Relaxed crystal structures

Rh13Pt3 (Amm2), relaxed in r2SCAN:
{"group": "Amm2", "cell": {"a": 7.652, "b": 7.653, "c": 7.654}, "sites": [["Rh", "2a", 0, 0, 0], ["Rh", "2a", 0, 0, 0.4938], ["Rh", "2b", 0.5, 0, 0.4947], ["Rh", "4c", 0.2477, 0, 0.249], ["Rh", "4d", 0, 0.2473, 0.2471], ["Rh", "4e", 0.5, 0.2478, 0.2477], ["Rh", "8f", 0.2481, 0.2489, 0.4972], ["Pt", "2b", 0.5, 0, 1], ["Pt", "4c", 0.2479, 0, 0.7459]]}

Rh13Pt3 (Amm2), relaxed in PBEsol:
{"group": "Amm2", "cell": {"a": 7.609, "b": 7.613, "c": 7.614}, "sites": [["Rh", "2a", 0, 0, 0], ["Rh", "2a", 0, 0, 0.4942], ["Rh", "2b", 0.5, 0, 0.4949], ["Rh", "4c", 0.2479, 0, 0.249], ["Rh", "4d", 0, 0.2474, 0.2473], ["Rh", "4e", 0.5, 0.2478, 0.2478], ["Rh", "8f", 0.2482, 0.2489, 0.4973], ["Pt", "2b", 0.5, 0, 0], ["Pt", "4c", 0.248, 0, 0.7461]]}

Pd13Ge2 (C2/m), relaxed in r2SCAN:
{"group": "C2/m", "cell": {"a": 9.147, "b": 8.282, "c": 6.754, "beta": 119.81}, "sites": [["Pd", "2a", 0, 0, 0], ["Pd", "4g", 0, 0.336, 0], ["Pd", "4i", 0.3972, 0, 0.5993], ["Pd", "8j", 0.2012, 0.3332, 0.8033], ["Pd", "8j", 0.4024, 0.3364, 0.5977], ["Ge", "4i", 0.205, 0, 0.8038]]}

MoIr2 (Pnma), relaxed in r2SCAN:
{"group": "Pnma", "cell": {"a": 4.782, "b": 4.375, "c": 8.335}, "sites": [["Mo", "4c", 0.1695, 0.25, 0.1579], ["Ir", "4c", 0.1597, 0.25, 0.829], ["Ir", "4c", 0.1662, 0.25, 0.4947]]}

MoIr2 (Immm), relaxed in r2SCAN:
{"group": "Immm", "cell": {"a": 2.721, "b": 8.271, "c": 3.888}, "sites": [["Mo", "2a", 0, 0, 0], ["Ir", "4g", 0, 0.3335, 0]]}

HfPd2 (I4/mmm), relaxed in r2SCAN:
{"group": "I4/mmm", "cell": {"a": 3.405, "c": 8.713}, "sites": [["Hf", "2a", 0, 0, 0], ["Pd", "4e", 0, 0, 0.3387]]}
